Relaxed structures from a DFT study of an O vacancy near the interface of amorphous Al2O3 on amorphous SiO2

They can include metastable forms and reference structures, such as a clean host or a free molecule. Learned potentials proposed many of the starting structures, and made any amorphous part.

A reaction's end (Al52H2O147Si35), relaxed in r2SCAN:
236
Lattice="11 0 0 0 11 0 0 0 24.3453" pbc="T T T"
Al 2.386 8.402 0.046
Al 5.344 0.99 0.129
Al 2.491 2.897 0.147
O 2.869 6.325 0.202
Si 7.114 7.399 0.242
O 1.042 1.932 0.374
Si 8.883 5.128 0.403
O 4.198 8.671 0.384
O 4.067 2.151 0.514
Al 5.984 4.802 0.58
O 2.41 10.279 0.607
Al 0.906 0.194 0.771
Al 10.504 2.781 0.841
O 7.635 4.332 1.14
O 9.428 1.512 1.183
O 6.053 6.53 1.174
Al 9.841 7.745 1.227
O 8.079 8.291 1.245
O 9.54 6.014 1.634
Al 3.857 9.981 1.632
O 5.143 0.186 1.742
O 1.85 7.981 1.692
O 2.626 3.691 1.773
Al 2.373 6.3 1.934
O 5.424 4.099 2.078
Al 4.16 2.938 2.186
O 10.908 3.528 2.391
O 0.626 10.84 2.513
Al 8.505 1.253 2.579
O 10.506 8.511 2.602
Al 7.401 9.081 2.83
O 7.492 10.823 2.792
Al 5.42 6.767 2.911
O 5.784 8.46 2.942
Al 1.254 9.165 2.883
Al 7.122 4.101 2.997
Al 10.306 5.13 2.989
O 1.175 5.523 2.952
O 7.08 2.261 3.101
Al 1.503 3.672 3.202
O 3.674 6.426 3.184
O 3.068 9.846 3.193
Al 5.922 0.854 3.267
O 4.412 1.983 3.638
O 8.75 4.369 3.689
Al 0.321 0.854 3.923
O 1.65 1.982 3.899
O 6.361 5.609 3.922
O 9.604 1.347 3.972
O 8.372 8.374 4.09
O 10.156 6.254 4.324
Al 10.185 7.981 4.335
O 2.751 4.059 4.441
O 0.972 8.528 4.522
Al 3.861 10.264 4.7
O 5.543 10.82 4.684
Al 3.017 5.747 4.785
Al 3.154 2.328 4.994
Al 9.125 5.182 5.349
Al 9.414 2.373 5.406
O 10.873 3.331 5.402
O 0.247 10.88 5.457
O 2.992 0.521 5.606
O 3.552 8.785 5.636
O 4.403 5.697 5.814
Al 6.216 5.935 5.755
Al 7.879 8.209 5.806
O 7.994 6.382 6.006
Al 1.861 8.312 5.984
O 8.374 3.64 6.062
O 1.987 6.573 6.141
O 7.971 10.036 6.111
Al 6.498 0.025 6.228
O 6.096 7.723 6.169
O 9.832 8.338 6.185
Al 9.691 10.423 6.441
Al 1.592 0.14 6.591
O 6.552 1.665 6.608
O 9.501 1.234 6.736
O 3.537 2.95 6.69
O 10.288 5.479 6.736
Al 4.722 8.509 6.914
Al 10.993 3.934 7.019
O 6.102 4.593 7.022
Al 7.111 3.164 7.155
Al 4.341 4.549 7.265
O 5.591 9.99 7.262
O 1.679 9.506 7.36
Al 9.81 6.915 7.621
O 1.27 1.452 7.7
O 1.563 4.232 7.679
Al 1.849 5.944 7.877
Al 2.524 2.799 8.245
O 10.119 10.479 8.185
Al 10.509 1.314 8.33
O 3.568 5.896 8.33
O 10.139 3.114 8.369
O 0.458 6.977 8.461
O 8.743 8.125 8.516
O 3.991 8.758 8.544
O 8.707 5.704 8.764
O 7.37 3.297 8.956
O 4.26 3.634 8.977
Al 2.422 9.392 9.022
Al 5.7 9.628 9.008
Al 8.92 9.719 9.223
Al 8.991 4.053 9.338
O 7.314 10.419 9.311
Al 7.73 7.006 9.422
O 5.044 0.143 9.715
O 6.217 7.947 9.651
Al 5.844 3.673 9.827
O 1.932 2.723 9.934
O 2.42 10.865 9.977
Al 3.739 5.352 10.123
O 1.768 5.465 10.13
O 10.829 1.039 10.175
Al 0.681 6.887 10.239
O 1.9 8.215 10.314
O 5.638 5.316 10.392
Al 6.664 0.675 10.503
Al 1.573 1.242 10.821
O 9.5 9.88 10.837
O 8.29 1.25 10.92
O 9.804 4.168 10.882
O 5.913 2.433 11.103
O 4.013 6.872 11.147
Al 4.024 10.845 11.115
Si 9.642 0.427 11.202
Al 1.521 3.964 11.248
O 7.785 6.775 11.158
O 10.327 7.274 11.184
Al 5.87 6.999 11.258
Si 2.938 7.994 11.627
O 3.326 4.163 11.666
O 3.707 9.331 11.876
O 5.816 10.943 11.937
O 3.073 0.981 12.083
O 0.942 2.379 12.192
O 7.605 4.01 12.207
Si 9.068 7.099 12.157
Si 9.19 4.309 12.377
Si 6.444 3 12.587
O 0.908 4.981 12.556
O 10.182 0.631 12.713
O 1.995 7.402 12.779
O 6.044 7.79 12.836
O 9.273 5.767 13.047
O 8.614 8.274 13.165
Si 10.783 2.019 13.311
O 5.321 3.912 13.316
Si 3.712 4.049 13.263
O 9.732 3.212 13.401
Si 6.111 0.285 13.492
O 6.867 1.734 13.504
Si 1.638 5.994 13.544
Si 3.248 1.125 13.714
Si 7.123 8.462 13.826
O 3.129 2.714 13.999
O 3.07 5.329 14.024
O 6.937 10.075 14.117
O 4.67 0.527 14.182
O 2.156 0.24 14.496
O 0.659 6.381 14.741
O 0.155 1.755 14.851
O 7.102 7.846 15.323
Si 1.055 0.656 15.613
O 0.241 10.38 16.133
Si 10.974 6.504 16.177
O 9.799 5.411 16.427
O 10.339 7.981 16.379
O 1.778 1.344 16.858
Si 6.973 7.972 16.934
H 4.857 0.407 17.115
H 4.763 10.67 17.148
Si 10.673 9.32 17.213
O 1.15 6.308 17.255
O 5.453 7.532 17.326
O 8.141 1.114 17.553
O 7.778 6.689 17.56
O 1.805 3.795 17.672
Si 8.837 5.485 17.744
O 8.199 3.967 17.949
Si 7.87 10.455 17.915
O 3.204 8.44 17.964
O 9.382 9.898 17.97
Si 1.885 2.27 18.154
Si 1.914 5.302 18.237
O 3.46 5.805 18.233
Si 4.24 7.24 18.321
O 0.678 8.981 18.419
Si 8.01 2.443 18.549
O 3.317 1.998 18.862
O 9.772 6.053 18.953
Si 2.147 9.032 19.028
O 6.527 2.191 19.205
O 0.762 1.83 19.262
O 2.495 10.555 19.357
O 7.142 10.6 19.38
O 1.161 5.285 19.686
O 9.057 2.357 19.813
O 4.698 7.328 19.888
Si 3.304 0.804 19.959
Si 6.316 0.824 20.078
O 4.791 0.352 20.236
Si 10.692 5.73 20.247
O 2.284 8.107 20.354
Si 0.81 1.425 20.852
O 9.754 4.659 20.998
Si 3.613 7.526 21.084
O 2.404 1.317 21.233
Si 9.535 3.103 21.187
O 0.071 0.066 21.298
O 10.957 6.814 21.385
O 6.712 1.107 21.586
O 10.99 2.551 21.663
O 3.342 6.177 21.916
O 4.23 8.623 22.096
O 9.923 8.981 22.127
O 8.431 2.887 22.345
Si 10.175 10.511 22.55
Si 10.996 7.854 22.607
O 8.802 0.316 22.763
Si 7.713 1.497 22.769
O 1.512 8.321 22.928
O 2.469 4.054 23.252
Si 3.409 5.35 23.302
Si 5.036 9.132 23.365
O 5.101 10.702 23.384
O 6.454 8.348 23.497
O 4.942 4.894 23.597
O 7.983 6.208 23.873
O 10.462 7.339 24.044
O 10.885 10.459 23.984
O 6.851 1.728 24.113
O 9.974 4.132 24.202

A reaction's end (Al52H2O147Si35), relaxed in r2SCAN:
236
Lattice="11 0 0 0 11 0 0 0 24.3453" pbc="T T T"
Al 2.383 8.4 0.048
Al 5.342 0.99 0.129
Al 2.489 2.897 0.148
O 2.866 6.324 0.204
Si 7.114 7.402 0.245
O 1.041 1.932 0.375
Si 8.881 5.13 0.403
O 4.194 8.672 0.382
O 4.066 2.152 0.515
Al 5.982 4.804 0.581
O 2.405 10.278 0.608
Al 0.902 0.194 0.772
Al 10.502 2.782 0.842
O 7.632 4.333 1.14
O 9.428 1.512 1.183
O 6.052 6.531 1.176
Al 9.841 7.744 1.228
O 8.08 8.291 1.249
O 9.541 6.014 1.635
Al 3.854 9.981 1.631
O 5.142 0.184 1.742
O 1.849 7.98 1.694
O 2.624 3.692 1.775
Al 2.371 6.299 1.937
O 5.422 4.1 2.079
Al 4.159 2.939 2.187
O 10.907 3.528 2.392
O 0.624 10.84 2.514
Al 8.503 1.253 2.579
O 10.506 8.511 2.604
Al 7.401 9.081 2.832
O 7.49 10.823 2.792
Al 5.418 6.768 2.913
O 5.783 8.46 2.944
Al 1.253 9.165 2.885
Al 7.121 4.101 2.997
Al 10.305 5.13 2.99
O 1.174 5.522 2.954
O 7.078 2.261 3.1
Al 1.502 3.671 3.204
O 3.673 6.426 3.186
O 3.067 9.846 3.193
Al 5.921 0.853 3.267
O 4.41 1.982 3.639
O 8.748 4.369 3.69
Al 0.32 0.853 3.924
O 1.649 1.982 3.899
O 6.36 5.609 3.923
O 9.602 1.347 3.973
O 8.372 8.374 4.092
O 10.154 6.254 4.325
Al 10.184 7.981 4.336
O 2.75 4.058 4.443
O 0.971 8.528 4.523
Al 3.86 10.263 4.7
O 5.542 10.819 4.685
Al 3.016 5.746 4.786
Al 3.153 2.327 4.995
Al 9.413 2.373 5.408
O 10.872 3.33 5.402
Al 9.124 5.182 5.35
O 0.245 10.88 5.458
O 2.991 0.52 5.607
O 3.551 8.784 5.637
O 4.402 5.696 5.814
Al 6.215 5.934 5.756
Al 7.878 8.209 5.807
O 7.994 6.382 6.007
Al 1.861 8.311 5.985
O 8.374 3.64 6.063
O 1.986 6.572 6.142
O 7.97 10.036 6.112
Al 6.497 0.024 6.229
O 6.096 7.722 6.17
O 9.831 8.338 6.186
Al 9.69 10.422 6.442
Al 1.591 0.139 6.591
O 6.551 1.664 6.608
O 9.5 1.233 6.737
O 3.536 2.948 6.69
O 10.288 5.479 6.736
Al 4.721 8.509 6.915
Al 10.993 3.933 7.019
O 6.102 4.592 7.023
Al 7.111 3.163 7.156
Al 4.34 4.548 7.266
O 5.591 9.99 7.263
O 1.679 9.505 7.361
Al 9.81 6.914 7.622
O 1.269 1.45 7.7
O 1.563 4.231 7.679
Al 1.849 5.943 7.879
Al 2.523 2.798 8.245
O 10.118 10.478 8.186
Al 10.508 1.313 8.331
O 3.568 5.894 8.331
O 10.139 3.113 8.37
O 0.457 6.975 8.462
O 8.742 8.124 8.517
O 3.99 8.757 8.545
O 8.706 5.703 8.764
O 7.37 3.295 8.957
O 4.26 3.632 8.978
Al 2.421 9.391 9.024
Al 5.699 9.627 9.009
Al 8.92 9.718 9.225
Al 8.991 4.052 9.338
O 7.314 10.418 9.314
Al 7.73 7.005 9.422
O 5.044 0.141 9.717
O 6.216 7.945 9.651
Al 5.843 3.671 9.828
O 1.932 2.722 9.934
O 2.419 10.864 9.979
Al 3.739 5.35 10.124
O 1.768 5.463 10.13
O 10.828 1.038 10.176
Al 0.68 6.886 10.24
O 1.899 8.213 10.314
O 5.638 5.314 10.392
Al 6.662 0.673 10.507
Al 1.573 1.241 10.822
O 9.501 9.878 10.838
O 8.289 1.248 10.924
O 9.803 4.167 10.882
O 5.912 2.431 11.104
O 4.012 6.871 11.147
Al 4.023 10.843 11.117
Si 9.642 0.426 11.203
Al 1.52 3.963 11.248
O 7.784 6.773 11.159
O 10.326 7.272 11.185
Al 5.869 6.997 11.258
Si 2.937 7.992 11.628
O 3.325 4.161 11.666
O 3.706 9.329 11.876
O 5.812 10.944 11.941
O 3.075 0.98 12.085
O 0.942 2.378 12.192
O 7.604 4.008 12.207
Si 9.067 7.097 12.158
Si 9.189 4.307 12.377
Si 6.442 2.999 12.588
O 0.907 4.98 12.555
O 10.184 0.629 12.713
O 1.995 7.4 12.779
O 6.043 7.79 12.834
O 9.272 5.765 13.048
O 8.613 8.272 13.166
Si 10.783 2.018 13.311
O 5.32 3.913 13.315
Si 3.711 4.046 13.264
O 9.731 3.21 13.4
Si 6.108 0.284 13.496
O 6.862 1.734 13.507
Si 1.638 5.992 13.543
Si 3.248 1.122 13.717
Si 7.122 8.461 13.825
O 3.13 2.711 14
O 3.069 5.326 14.024
O 6.938 10.074 14.116
O 4.669 0.52 14.192
O 2.151 0.236 14.49
O 0.659 6.38 14.741
O 0.154 1.755 14.852
O 7.097 7.844 15.322
Si 1.051 0.652 15.609
O 0.235 10.378 16.129
Si 10.972 6.501 16.176
O 9.795 5.41 16.422
O 10.338 7.978 16.377
O 1.779 1.335 16.854
Si 6.963 7.966 16.932
Si 10.669 9.318 17.21
O 1.146 6.303 17.256
O 5.447 7.511 17.323
O 8.144 1.12 17.553
O 7.78 6.693 17.558
O 1.792 3.788 17.669
Si 8.837 5.486 17.741
O 8.197 3.971 17.948
Si 7.869 10.464 17.914
O 3.195 8.425 17.958
O 9.375 9.894 17.964
Si 1.882 2.263 18.148
Si 1.907 5.294 18.236
O 3.454 5.79 18.229
Si 4.232 7.226 18.316
O 0.673 8.983 18.417
Si 8.01 2.448 18.549
O 3.316 1.993 18.853
O 9.777 6.047 18.948
Si 2.145 9.027 19.022
O 6.529 2.199 19.208
O 0.761 1.819 19.257
O 2.502 10.549 19.345
O 7.149 10.611 19.383
O 1.16 5.28 19.687
O 9.059 2.361 19.812
O 4.689 7.317 19.883
Si 3.305 0.8 19.951
Si 6.317 0.832 20.079
O 4.793 0.351 20.222
Si 10.69 5.728 20.248
O 2.281 8.109 20.354
H 7.346 7.455 20.555
Si 0.81 1.422 20.848
H 7.935 7.827 20.814
O 9.752 4.66 21.002
Si 3.609 7.525 21.082
O 2.404 1.31 21.226
Si 9.538 3.104 21.188
O 0.068 0.066 21.298
O 10.957 6.815 21.383
O 6.702 1.115 21.59
O 10.995 2.553 21.658
O 3.337 6.178 21.918
O 4.238 8.62 22.09
O 9.925 8.979 22.127
O 8.437 2.881 22.348
Si 10.172 10.511 22.55
Si 10.998 7.852 22.607
O 8.794 0.308 22.758
Si 7.712 1.494 22.771
O 1.513 8.321 22.927
O 2.467 4.053 23.253
Si 3.406 5.351 23.303
Si 5.033 9.133 23.363
O 5.091 10.704 23.382
O 6.454 8.357 23.507
O 4.94 4.896 23.598
O 7.983 6.212 23.876
O 10.464 7.341 24.045
O 10.88 10.461 23.985
O 6.852 1.724 24.116
O 9.973 4.133 24.202

A reaction's end (Al52H2O147Si35), relaxed in r2SCAN:
236
Lattice="11 0 0 0 11 0 0 0 24.3453" pbc="T T T"
Al 2.395 8.46 0.05
Al 5.327 1.028 0.091
Al 2.472 2.938 0.136
O 2.867 6.38 0.201
Si 7.132 7.463 0.236
O 4.196 8.751 0.297
O 1.016 1.973 0.357
Si 8.904 5.212 0.423
O 4.045 2.178 0.489
Al 5.989 4.846 0.566
O 2.397 10.342 0.609
Al 0.884 0.238 0.782
Al 10.491 2.84 0.848
O 7.647 4.391 1.12
O 9.399 1.582 1.179
O 6.074 6.577 1.161
Al 9.859 7.813 1.235
O 8.097 8.36 1.235
Al 3.856 10.024 1.61
O 5.148 0.22 1.706
O 9.523 6.097 1.669
O 1.888 8.047 1.704
O 2.624 3.719 1.763
Al 2.376 6.355 1.932
O 5.427 4.129 2.054
Al 4.161 2.965 2.16
O 10.905 3.561 2.411
O 0.624 10.893 2.526
Al 8.496 1.296 2.582
O 10.523 8.563 2.616
Al 7.406 9.121 2.823
O 7.487 10.863 2.79
O 1.177 5.565 2.931
Al 5.429 6.806 2.901
O 5.786 8.5 2.918
Al 1.265 9.222 2.892
Al 7.123 4.137 2.985
Al 10.311 5.176 2.987
O 7.071 2.301 3.098
Al 5.916 0.886 3.25
Al 1.51 3.71 3.19
O 3.684 6.461 3.179
O 3.079 9.897 3.181
O 4.405 2.01 3.616
O 8.747 4.413 3.68
Al 0.314 0.903 3.937
O 1.652 2.021 3.893
O 6.355 5.638 3.914
O 9.589 1.371 3.978
O 8.374 8.392 4.076
O 10.171 6.28 4.337
Al 10.195 8.01 4.334
O 2.754 4.096 4.429
O 0.982 8.564 4.523
Al 3.861 10.297 4.693
O 5.542 10.852 4.674
Al 3.029 5.778 4.778
Al 3.147 2.357 4.981
Al 9.124 5.197 5.343
Al 9.398 2.37 5.429
O 10.869 3.301 5.424
O 0.238 10.911 5.46
O 2.985 0.546 5.6
O 3.554 8.809 5.617
O 4.401 5.727 5.824
Al 6.215 5.951 5.752
Al 7.878 8.225 5.79
O 7.998 6.398 6.009
Al 1.869 8.335 5.979
O 8.364 3.654 6.057
O 1.986 6.595 6.129
O 6.097 7.743 6.14
O 7.965 10.046 6.104
Al 6.494 0.039 6.222
O 9.83 8.358 6.179
Al 9.686 10.426 6.446
Al 1.589 0.157 6.59
O 6.545 1.677 6.609
O 3.521 2.972 6.674
O 10.293 5.477 6.726
O 9.476 1.23 6.755
Al 4.721 8.52 6.892
Al 10.979 3.926 7.03
O 6.095 4.606 7.017
Al 7.102 3.177 7.157
Al 4.334 4.555 7.264
O 5.587 9.999 7.256
O 1.676 9.518 7.353
Al 9.806 6.911 7.608
O 1.262 1.459 7.706
O 1.546 4.237 7.683
Al 1.83 5.949 7.847
Al 2.517 2.808 8.245
O 10.12 10.474 8.19
Al 10.501 1.311 8.339
O 3.535 5.87 8.339
O 10.123 3.109 8.378
O 0.449 6.972 8.459
O 8.756 8.117 8.518
O 3.978 8.745 8.522
O 8.708 5.692 8.746
O 7.35 3.297 8.961
O 4.245 3.602 8.966
Al 2.409 9.379 9.017
Al 5.699 9.603 8.995
Al 8.932 9.706 9.233
Al 8.973 4.045 9.342
O 7.315 10.378 9.325
Al 7.737 6.994 9.404
O 6.204 7.901 9.596
O 5.046 0.105 9.719
Al 5.815 3.63 9.841
O 1.919 2.732 9.931
O 2.416 10.856 9.964
Al 3.694 5.325 10.128
O 10.825 1.03 10.179
O 1.729 5.454 10.171
Al 0.65 6.88 10.242
O 1.864 8.213 10.316
O 5.592 5.273 10.396
Al 6.661 0.627 10.521
Al 1.577 1.242 10.804
O 9.514 9.861 10.847
O 8.286 1.217 10.927
O 9.776 4.158 10.888
O 5.902 2.375 11.106
O 7.756 6.734 11.136
O 3.97 6.868 11.1
Al 4.012 10.815 11.107
Si 9.647 0.41 11.212
Al 5.826 6.952 11.19
O 10.293 7.25 11.2
Al 1.499 3.959 11.272
Si 2.905 7.976 11.628
O 3.313 4.148 11.675
O 3.653 9.323 11.89
O 5.813 10.876 11.945
O 3.092 0.997 12.047
O 0.933 2.37 12.178
O 7.576 3.954 12.217
Si 9.021 7.062 12.158
Si 9.153 4.279 12.38
Si 6.434 2.921 12.601
O 0.901 4.945 12.62
O 10.188 0.62 12.723
O 5.95 7.751 12.743
O 1.981 7.368 12.79
O 9.236 5.735 13.053
O 8.516 8.207 13.181
Si 10.783 2.02 13.303
O 5.308 3.826 13.331
Si 3.706 4.018 13.27
O 9.707 3.186 13.397
Si 6.081 0.201 13.51
O 6.865 1.643 13.507
Si 1.649 5.968 13.584
Si 3.235 1.111 13.682
Si 6.999 8.341 13.801
O 3.094 2.691 13.998
O 3.095 5.31 14.034
O 4.642 0.502 14.179
O 6.817 9.941 14.166
O 2.118 0.206 14.4
O 0.191 1.804 14.838
O 0.721 6.355 14.83
O 6.862 7.546 15.209
Si 1.051 0.64 15.539
O 0.169 10.398 16.004
Si 0.024 6.522 16.257
O 10.418 8.005 16.445
O 9.803 5.504 16.558
H 7.241 10.776 16.742
O 1.821 1.23 16.808
Si 6.56 7.506 16.795
O 5.26 6.594 17.168
Si 10.69 9.405 17.185
H 6.33 8.857 17.308
O 1.128 6.24 17.393
O 7.782 6.835 17.593
O 8.633 1.615 17.701
O 1.455 3.632 17.715
O 3.212 8.065 17.828
Si 8.13 0.06 17.866
Si 8.864 5.699 17.873
O 9.361 10.008 17.869
Si 1.755 2.114 18.136
O 8.187 4.263 18.14
Si 4.131 6.791 18.29
O 0.81 9.18 18.329
Si 1.71 5.093 18.35
O 3.283 5.42 18.461
Si 8.154 2.78 18.73
Si 2.312 8.948 18.849
O 3.194 2.003 18.872
O 2.985 10.392 19.045
O 0.674 1.486 19.196
O 6.624 2.436 19.182
O 9.71 6.224 19.161
O 7.326 10.949 19.299
O 0.97 5.1 19.789
O 4.692 7.131 19.796
Si 3.382 0.722 19.853
O 9.123 2.627 20.017
Si 6.427 1.078 20.062
O 4.911 0.6 20.244
O 2.361 8.145 20.266
Si 10.631 5.77 20.415
Si 0.783 1.318 20.822
Si 3.67 7.523 21.008
O 2.351 0.946 21.116
O 9.734 4.778 21.328
O 10.786 0.22 21.437
Si 9.746 3.184 21.396
O 0.112 6.872 21.447
O 0.294 2.696 21.522
O 6.861 1.414 21.554
O 3.325 6.247 21.926
O 4.368 8.642 21.952
O 9.924 8.956 22.181
O 8.868 2.637 22.634
Si 0.076 7.915 22.655
Si 10.016 10.482 22.668
O 8.53 0.048 22.936
Si 7.77 1.468 22.867
O 1.571 8.468 22.907
O 2.478 4.104 23.251
Si 3.41 5.406 23.3
Si 5.063 9.184 23.28
O 5.139 10.761 23.299
O 6.473 8.402 23.487
O 4.948 4.959 23.584
O 8.038 6.296 23.873
O 6.822 1.813 24.126
O 10.601 7.386 24.11
O 10.794 10.477 24.07
O 10.043 4.253 24.258

A reaction's end (Al52H2O147Si35), relaxed in r2SCAN:
236
Lattice="11 0 0 0 11 0 0 0 24.3453" pbc="T T T"
Al 2.384 8.403 0.048
Al 5.343 0.991 0.13
Al 2.49 2.9 0.147
O 2.867 6.327 0.203
Si 7.112 7.402 0.242
O 1.041 1.934 0.373
Si 8.881 5.131 0.403
O 4.196 8.673 0.383
O 4.066 2.154 0.514
Al 5.981 4.805 0.58
O 2.407 10.281 0.607
Al 0.903 0.196 0.77
Al 10.502 2.784 0.841
O 7.632 4.334 1.139
O 9.428 1.514 1.182
O 6.051 6.533 1.174
Al 9.838 7.747 1.228
O 8.077 8.294 1.245
O 9.538 6.017 1.634
Al 3.854 9.982 1.632
O 5.141 0.187 1.742
O 1.849 7.983 1.693
O 2.624 3.694 1.773
Al 2.37 6.301 1.935
O 5.422 4.102 2.078
Al 4.158 2.941 2.186
O 10.906 3.53 2.391
O 0.624 10.842 2.513
Al 8.502 1.255 2.577
O 10.504 8.513 2.603
Al 7.399 9.083 2.83
O 7.49 10.826 2.792
Al 5.417 6.77 2.911
O 5.781 8.463 2.942
Al 1.251 9.167 2.884
Al 7.12 4.103 2.997
Al 10.304 5.132 2.989
O 1.173 5.525 2.952
O 7.078 2.263 3.1
Al 1.501 3.674 3.202
O 3.672 6.428 3.185
O 3.066 9.848 3.193
Al 5.92 0.856 3.267
O 4.41 1.985 3.638
O 8.748 4.371 3.689
Al 0.319 0.856 3.922
O 1.648 1.984 3.898
O 6.359 5.612 3.922
O 9.601 1.349 3.971
O 8.37 8.376 4.09
O 10.153 6.256 4.324
Al 10.183 7.984 4.335
O 2.749 4.061 4.441
O 0.969 8.53 4.522
Al 3.858 10.266 4.7
O 5.541 10.822 4.684
Al 3.015 5.748 4.785
Al 3.151 2.33 4.994
Al 9.123 5.184 5.349
Al 9.412 2.375 5.406
O 10.871 3.333 5.401
O 0.244 10.882 5.456
O 2.99 0.523 5.606
O 3.55 8.787 5.637
O 4.401 5.698 5.814
Al 6.214 5.936 5.755
Al 7.877 8.211 5.806
O 7.992 6.384 6.006
Al 1.859 8.313 5.984
O 8.372 3.642 6.062
O 1.985 6.574 6.141
O 7.968 10.038 6.111
Al 6.496 0.027 6.228
O 6.094 7.725 6.169
O 9.829 8.341 6.185
Al 9.689 10.425 6.441
Al 1.589 0.141 6.59
O 6.55 1.666 6.608
O 9.498 1.235 6.735
O 3.534 2.951 6.69
O 10.286 5.481 6.736
Al 4.719 8.511 6.914
Al 10.991 3.936 7.019
O 6.1 4.594 7.022
Al 7.109 3.165 7.155
Al 4.338 4.55 7.265
O 5.589 9.992 7.263
O 1.677 9.507 7.361
Al 9.808 6.917 7.621
O 1.267 1.453 7.7
O 1.561 4.234 7.679
Al 1.847 5.946 7.878
Al 2.522 2.8 8.245
O 10.117 10.481 8.185
Al 10.507 1.315 8.331
O 3.566 5.897 8.33
O 10.137 3.115 8.369
O 0.455 6.978 8.461
O 8.741 8.127 8.516
O 3.989 8.759 8.545
O 8.705 5.706 8.763
O 7.368 3.298 8.956
O 4.258 3.634 8.977
Al 2.419 9.393 9.023
Al 5.697 9.629 9.008
Al 8.918 9.721 9.224
Al 8.989 4.054 9.338
O 7.312 10.42 9.313
Al 7.728 7.008 9.422
O 5.042 0.142 9.717
O 6.214 7.948 9.651
Al 5.841 3.674 9.827
O 1.93 2.724 9.934
O 2.417 10.866 9.978
Al 3.737 5.353 10.123
O 1.766 5.465 10.13
O 10.826 1.04 10.175
Al 0.678 6.888 10.239
O 1.898 8.215 10.314
O 5.636 5.317 10.392
Al 6.661 0.675 10.506
Al 1.571 1.244 10.822
O 9.499 9.881 10.837
O 8.287 1.25 10.924
O 9.801 4.17 10.881
O 5.91 2.434 11.103
O 4.01 6.873 11.148
Al 4.021 10.845 11.116
Si 9.64 0.428 11.203
Al 1.519 3.965 11.247
O 7.782 6.775 11.158
O 10.324 7.274 11.185
Al 5.867 6.999 11.258
Si 2.935 7.994 11.629
O 3.324 4.164 11.666
O 3.704 9.331 11.877
O 5.811 10.947 11.941
O 3.073 0.982 12.084
O 0.94 2.381 12.191
O 7.602 4.011 12.208
Si 9.065 7.099 12.158
Si 9.187 4.31 12.377
Si 6.44 3.001 12.587
O 0.905 4.982 12.555
O 10.182 0.632 12.713
O 1.992 7.402 12.78
O 6.041 7.792 12.834
O 9.27 5.768 13.048
O 8.612 8.275 13.166
Si 10.781 2.021 13.311
O 5.317 3.915 13.315
Si 3.708 4.049 13.263
O 9.729 3.212 13.4
Si 6.106 0.287 13.496
O 6.859 1.737 13.507
Si 1.635 5.994 13.544
Si 3.246 1.124 13.716
Si 7.12 8.464 13.825
O 3.126 2.713 13.997
O 3.067 5.329 14.024
O 6.936 10.076 14.116
O 4.666 0.522 14.191
O 2.148 0.239 14.488
O 0.657 6.379 14.743
O 0.153 1.759 14.852
O 7.096 7.847 15.322
Si 1.051 0.655 15.609
O 0.234 10.383 16.129
H 5.417 3.207 16.187
Si 10.971 6.504 16.179
O 9.793 5.416 16.431
O 10.339 7.982 16.377
O 1.78 1.338 16.852
H 5.137 3.091 16.866
Si 6.958 7.971 16.932
Si 10.667 9.323 17.21
O 1.145 6.306 17.258
O 5.443 7.514 17.32
O 8.138 1.127 17.555
O 7.778 6.703 17.565
O 1.797 3.791 17.669
Si 8.834 5.495 17.749
Si 7.865 10.47 17.914
O 8.196 3.978 17.958
O 3.192 8.428 17.957
O 9.371 9.899 17.96
Si 1.883 2.265 18.148
Si 1.907 5.296 18.238
O 3.453 5.795 18.237
Si 4.231 7.232 18.318
O 0.67 8.989 18.419
Si 8.006 2.454 18.552
O 3.318 1.994 18.853
O 9.769 6.061 18.958
Si 2.143 9.029 19.022
O 6.526 2.202 19.215
O 0.762 1.823 19.256
O 2.501 10.551 19.346
O 7.147 10.612 19.384
O 1.154 5.278 19.686
O 9.056 2.36 19.814
O 4.692 7.328 19.884
Si 3.304 0.801 19.952
Si 6.316 0.833 20.083
O 4.793 0.352 20.225
Si 10.688 5.73 20.251
O 2.278 8.109 20.352
Si 0.809 1.424 20.847
O 9.747 4.661 21.001
Si 3.608 7.529 21.081
O 2.403 1.312 21.226
Si 9.536 3.104 21.188
O 0.066 0.068 21.295
O 10.96 6.81 21.39
O 6.701 1.116 21.594
O 10.995 2.556 21.657
O 3.339 6.181 21.916
O 4.23 8.626 22.092
O 9.924 8.979 22.125
O 8.437 2.882 22.35
Si 10.172 10.51 22.547
Si 10.997 7.854 22.608
O 8.794 0.308 22.759
Si 7.712 1.495 22.774
O 1.512 8.324 22.928
O 2.468 4.056 23.251
Si 3.407 5.353 23.302
Si 5.033 9.134 23.363
O 5.096 10.705 23.384
O 6.452 8.351 23.497
O 4.94 4.898 23.596
O 7.982 6.212 23.873
O 10.463 7.343 24.047
O 10.882 10.463 23.982
O 6.853 1.725 24.119
O 9.973 4.136 24.202
